Relaxed structures: NaSrLaBr6

One point defect at a time was put into NaSrLaBr6: Na interstitial; La interstitial. The perfect cell has 27 atoms. Its lattice was held, and the atoms relaxed.

A neutral Na interstitial in NaSrLaBr6 (P3), 27-atom cell, spin-polarized, relaxed in r2SCAN:
28
Lattice="-4.036 6.9905 4.6927 -4.036 -6.9905 4.6927 8.072 0 4.6927" pbc="T T T"
Na 0.072 -0.016 1.053
Br 1.838 -2.055 3.437
Br -2.679 -0.577 3.472
Br 0.91 2.604 3.472
Na 0.007 -0.018 4.654
Sr -4.006 -2.337 5.827
Sr 4.044 -2.348 5.824
Br -1.854 2.05 5.838
Sr 0.039 4.668 5.817
Br -1.128 -6.366 5.891
Br -0.786 -2.703 5.853
Br 2.72 0.587 5.877
Br 6.164 2.144 5.918
Br -4.921 4.219 5.88
Br 1.94 -2.189 8.148
Br -2.78 -0.58 8.112
La -4.016 2.301 8.139
Br 0.927 2.749 8.128
La 4.05 2.335 8.194
La 0.041 -4.676 8.254
Br 4.932 -4.475 8.269
Br -6.282 -2.005 8.28
Na 0.067 0.004 8.258
Br 1.428 6.479 8.284
Br 2.671 0.559 10.444
Br -1.818 2.019 10.447
Br -0.807 -2.582 10.469
Na 0.013 0.002 11.697

A neutral La interstitial in NaSrLaBr6 (P3), 27-atom cell, spin-polarized, relaxed in r2SCAN:
{"group": "R3", "cell": {"a": 13.981, "c": 14.078}, "sites": [["Br", "9b", 0.0721, 0.2165, 0.2472], ["Br", "9b", 0.074, 0.2322, 0.5796], ["Br", "9b", 0.0744, 0.235, 0.9153], ["Br", "9b", 0.1733, 0.7377, 0.7466], ["Br", "9b", 0.1752, 0.7361, 0.0853], ["Br", "9b", 0.177, 0.7358, 0.409], ["La", "3a", 0, 0, 0.8486], ["La", "9b", 0.0073, 0.6675, 0.5785], ["Na", "3a", 0, 0, 0.1145], ["Na", "3a", 0, 0, 0.3488], ["Na", "3a", 0, 0, 0.6001], ["Sr", "9b", 0.0029, 0.3351, 0.0812]]}

A neutral La interstitial in NaSrLaBr6 (P3), 27-atom cell, spin-polarized, relaxed in PBEsol:
{"group": "R3", "cell": {"a": 13.819, "c": 13.807}, "sites": [["Br", "9b", 0.0734, 0.2194, 0.2436], ["Br", "9b", 0.0743, 0.2332, 0.9129], ["Br", "9b", 0.0755, 0.2339, 0.5748], ["Br", "9b", 0.1728, 0.7383, 0.7437], ["Br", "9b", 0.1748, 0.7366, 0.0809], ["Br", "9b", 0.1775, 0.7343, 0.4047], ["La", "3a", 0, 0, 0.8433], ["La", "9b", 0.0072, 0.6677, 0.575], ["Na", "3a", 0, 0, 0.1087], ["Na", "3a", 0, 0, 0.344], ["Na", "3a", 0, 0, 0.5929], ["Sr", "9b", 0.0002, 0.3323, 0.4109]]}
